Relaxed structures: R-3m CuAlO2(11-20) on R-3m AgScO2(0001)

2 cells of CuAlO2(11-20) on 6 of AgScO2(0001), with [2-201] along [1-210]; the film is strained by −1.9% and −2.2% in the plane and +1.2% along its normal. The learned potential PET-MAD placed the film on the substrate, for up to three pairs of terminations. DFT then relaxed up to 6 Å on each side of the interface, with the rest of the substrate held and the rest of the film rigid, and the same atoms of each slab alone.

The interface (18 Ag, 26 Al, 26 Cu, 88 O and 18 Sc atoms), relaxed in r2SCAN+rVV10:
176
Lattice="-6.3988 0 0 -1.5997 -8.3122 0 0 0 50.4" pbc="T T F"
Ag -1.501 -6.401 6.968
Ag -3.1 -3.63 6.968
Ag -4.7 -0.859 6.968
O -7.984 -8.298 8.361
O -6.412 -5.542 8.441
O -3.185 -5.528 8.361
O -4.785 -2.757 8.361
O -1.613 -2.772 8.441
O -3.213 -0.001 8.441
Sc -3.218 -7.393 9.374
Sc -4.818 -4.622 9.374
Sc -6.418 -1.852 9.374
Sc -6.381 -7.371 9.498
Sc -1.582 -4.601 9.498
Sc -3.182 -1.83 9.498
O -1.627 -6.477 10.463
O -4.776 -6.447 10.453
O -6.375 -3.676 10.453
O -3.227 -3.706 10.463
O -4.827 -0.935 10.463
O -1.576 -0.905 10.453
Ag -4.799 -6.465 12.515
Ag -1.6 -6.465 12.515
Ag -6.399 -3.694 12.515
Ag -3.199 -3.694 12.515
Ag -4.799 -0.924 12.515
Ag -1.6 -0.924 12.515
O -4.799 -6.465 14.582
O -1.6 -6.465 14.582
O -6.399 -3.694 14.582
O -3.199 -3.694 14.582
O -4.799 -0.924 14.582
O -1.6 -0.924 14.582
Sc -6.399 -5.542 15.611
Sc -3.199 -5.542 15.611
Sc -4.799 -2.771 15.611
Sc -1.6 -2.771 15.611
Sc -3.199 0 15.611
Sc 0 0 15.611
O -6.399 -7.389 16.639
O -3.199 -7.389 16.639
O -4.799 -4.618 16.639
O -1.6 -4.618 16.639
O -6.399 -1.847 16.639
O -3.199 -1.847 16.639
Ag -6.399 -7.389 18.706
Ag -3.199 -7.389 18.706
Ag -4.799 -4.618 18.706
Ag -1.6 -4.618 18.706
Ag -6.399 -1.847 18.706
Ag -3.199 -1.847 18.706
O -6.404 -7.39 20.76
O -3.208 -7.389 20.757
O -4.789 -4.586 20.771
O -1.63 -4.561 20.767
O -6.407 -1.799 20.782
O -3.221 -1.841 20.8
Sc -1.606 -6.401 21.692
Sc -6.392 -3.683 21.742
Sc -4.8 -6.437 21.774
Sc -4.783 -0.917 21.845
Sc -1.649 -0.91 21.77
Sc -3.234 -3.686 21.954
O -3.203 -5.56 22.812
O -6.414 -5.542 22.821
O -1.598 -2.729 22.832
O -4.813 -8.246 22.872
O -1.593 -8.248 22.861
O -4.859 -2.759 22.853
Ag -2.83 -7.271 24.335
Ag -6.613 -2.236 24.326
Ag -6.364 -7.011 24.493
Cu -1.611 -4.972 25.96
O -3.313 -5.696 26.079
O -6.4 -4.082 26.09
Cu -4.095 -0.679 26.102
O -4.079 -8.207 26.201
O -5.69 -1.53 26.178
Al -4.866 -4.899 26.272
Al -0.906 -0.726 26.259
Cu -6.862 -6.954 27.503
Al -3.662 -6.949 27.519
Al -6.07 -2.821 27.502
O -2.05 -7.84 27.58
O -5.277 -6.067 27.606
O -4.437 -3.691 27.574
Cu -2.861 -2.807 27.635
O -1.284 -1.925 27.594
O -4.072 -8.118 29.011
O -3.237 -5.784 28.991
Al -4.854 -4.873 29.036
Cu -1.653 -4.878 29.004
O -6.471 -3.966 28.995
O -5.639 -1.634 28.991
Cu -4.056 -0.719 29.011
Al -0.853 -0.718 29.029
O -2.029 -7.862 30.444
Al -3.651 -6.952 30.436
O -5.271 -6.037 30.449
O -4.432 -3.705 30.444
Al -6.052 -2.792 30.432
O -1.272 -1.881 30.448
Cu -6.85 -6.95 30.452
Cu -2.852 -2.792 30.452
O -4.069 -8.117 31.879
O -3.231 -5.779 31.878
Al -4.85 -4.871 31.878
Cu -1.65 -4.871 31.878
O -6.469 -3.961 31.879
O -5.63 -1.623 31.878
Cu -4.05 -0.715 31.878
Al -0.85 -0.715 31.878
O -2.031 -7.857 33.311
Cu -6.849 -6.949 33.312
Al -3.65 -6.949 33.312
O -5.269 -6.039 33.312
O -4.431 -3.701 33.311
Al -6.049 -2.793 33.312
Cu -2.85 -2.793 33.312
O -1.27 -1.883 33.312
O -4.069 -8.117 34.746
O -3.231 -5.779 34.745
Al -4.85 -4.871 34.746
Cu -1.65 -4.871 34.745
O -6.469 -3.961 34.746
O -5.63 -1.623 34.745
Cu -4.05 -0.715 34.745
Al -0.85 -0.715 34.746
O -2.031 -7.857 36.179
Cu -6.849 -6.949 36.179
Al -3.65 -6.949 36.18
O -5.269 -6.039 36.18
O -4.431 -3.701 36.179
Al -6.049 -2.793 36.18
Cu -2.85 -2.793 36.179
O -1.27 -1.883 36.18
O -4.069 -8.117 37.614
O -3.231 -5.779 37.613
Al -4.85 -4.871 37.614
Cu -1.65 -4.871 37.613
O -6.469 -3.961 37.614
O -5.63 -1.623 37.613
Cu -4.05 -0.715 37.613
Al -0.85 -0.715 37.614
O -2.03 -7.859 39.037
Cu -6.848 -6.951 39.04
O -5.27 -6.037 39.038
O -4.43 -3.703 39.037
Cu -2.848 -2.795 39.04
O -1.271 -1.881 39.038
Al -3.65 -6.948 39.069
Al -6.05 -2.792 39.069
Al -4.85 -4.87 40.441
Al -0.851 -0.714 40.441
O -4.062 -8.118 40.5
O -3.237 -5.779 40.501
Cu -1.649 -4.872 40.487
O -6.462 -3.962 40.5
O -5.637 -1.622 40.501
Cu -4.049 -0.716 40.487
O -2.036 -7.815 41.889
Cu -6.848 -6.951 41.86
O -5.265 -6.082 41.889
O -4.435 -3.659 41.889
Cu -2.848 -2.795 41.86
O -1.265 -1.925 41.889
Al -3.651 -6.949 42.041
Al -6.05 -2.792 42.041
Al -4.851 -4.87 43.155
Al -0.851 -0.714 43.155
O -3.986 -8.247 43.413
O -3.317 -5.654 43.417
Cu -1.652 -4.872 43.368
O -6.385 -4.091 43.413
O -5.717 -1.498 43.417
Cu -4.052 -0.715 43.368

The strained slab of R-3m CuAlO2(11-20) alone (26 Al, 26 Cu and 52 O atoms), relaxed in r2SCAN+rVV10:
104
Lattice="-6.3988 0 0 -1.5997 -8.3122 0 0 0 30.72" pbc="T T F"
O -3.994 -8.226 6.691
O -3.327 -5.633 6.69
Cu -1.661 -4.852 6.75
O -6.393 -4.07 6.691
O -5.727 -1.477 6.69
Cu -4.06 -0.695 6.75
Al -4.86 -4.852 6.95
Al -0.861 -0.696 6.951
Al -3.66 -6.929 8.067
Al -6.06 -2.773 8.066
O -2.046 -7.799 8.217
O -5.274 -6.06 8.218
O -4.446 -3.643 8.218
O -1.275 -1.904 8.218
Cu -6.859 -6.93 8.259
Cu -2.86 -2.774 8.259
O -4.074 -8.098 9.602
O -3.245 -5.761 9.601
Cu -1.659 -4.851 9.612
O -6.473 -3.942 9.601
O -5.645 -1.605 9.601
Cu -4.059 -0.696 9.612
Al -4.859 -4.851 9.661
Al -0.86 -0.695 9.661
Al -3.658 -6.929 11.039
Al -6.058 -2.773 11.039
O -2.039 -7.841 11.064
Cu -6.858 -6.93 11.071
O -5.279 -6.018 11.065
O -4.439 -3.685 11.065
Cu -2.859 -2.774 11.071
O -1.28 -1.862 11.065
O -4.077 -8.098 12.493
O -3.239 -5.759 12.492
Al -4.858 -4.852 12.493
Cu -1.658 -4.851 12.492
O -6.477 -3.942 12.493
O -5.639 -1.603 12.492
Cu -4.058 -0.695 12.492
Al -0.859 -0.696 12.493
O -2.039 -7.838 13.926
Cu -6.857 -6.929 13.926
Al -3.658 -6.93 13.927
O -5.277 -6.02 13.927
O -4.439 -3.681 13.926
Al -6.058 -2.774 13.927
Cu -2.858 -2.773 13.926
O -1.278 -1.864 13.927
O -4.077 -8.098 15.361
O -3.239 -5.759 15.36
Al -4.858 -4.852 15.36
Cu -1.658 -4.851 15.36
O -6.477 -3.942 15.361
O -5.639 -1.603 15.36
Cu -4.058 -0.695 15.36
Al -0.859 -0.696 15.36
O -2.039 -7.838 16.794
Cu -6.857 -6.929 16.794
Al -3.658 -6.93 16.794
O -5.277 -6.02 16.794
O -4.439 -3.681 16.794
Al -6.058 -2.774 16.794
Cu -2.858 -2.773 16.794
O -1.278 -1.864 16.794
O -4.077 -8.098 18.228
O -3.239 -5.759 18.227
Al -4.858 -4.852 18.228
Cu -1.658 -4.851 18.227
O -6.477 -3.942 18.228
O -5.639 -1.603 18.227
Cu -4.058 -0.695 18.227
Al -0.859 -0.696 18.228
O -2.039 -7.84 19.652
Cu -6.856 -6.932 19.654
Al -3.659 -6.929 19.683
O -5.278 -6.018 19.652
O -4.438 -3.684 19.652
Al -6.058 -2.773 19.683
Cu -2.857 -2.776 19.654
O -1.279 -1.862 19.652
O -4.071 -8.099 21.115
O -3.246 -5.759 21.115
Al -4.859 -4.851 21.056
Cu -1.658 -4.852 21.102
O -6.47 -3.943 21.115
O -5.645 -1.603 21.115
Cu -4.057 -0.696 21.102
Al -0.859 -0.695 21.056
O -2.044 -7.795 22.504
Cu -6.856 -6.932 22.474
O -5.273 -6.062 22.503
O -4.444 -3.639 22.504
Cu -2.857 -2.776 22.474
O -1.274 -1.906 22.503
Al -3.659 -6.929 22.655
Al -6.059 -2.773 22.655
Al -4.859 -4.851 23.77
Al -0.86 -0.694 23.77
O -3.994 -8.227 24.027
O -3.326 -5.635 24.031
Cu -1.661 -4.852 23.982
O -6.394 -4.071 24.027
O -5.725 -1.479 24.031
Cu -4.06 -0.696 23.982
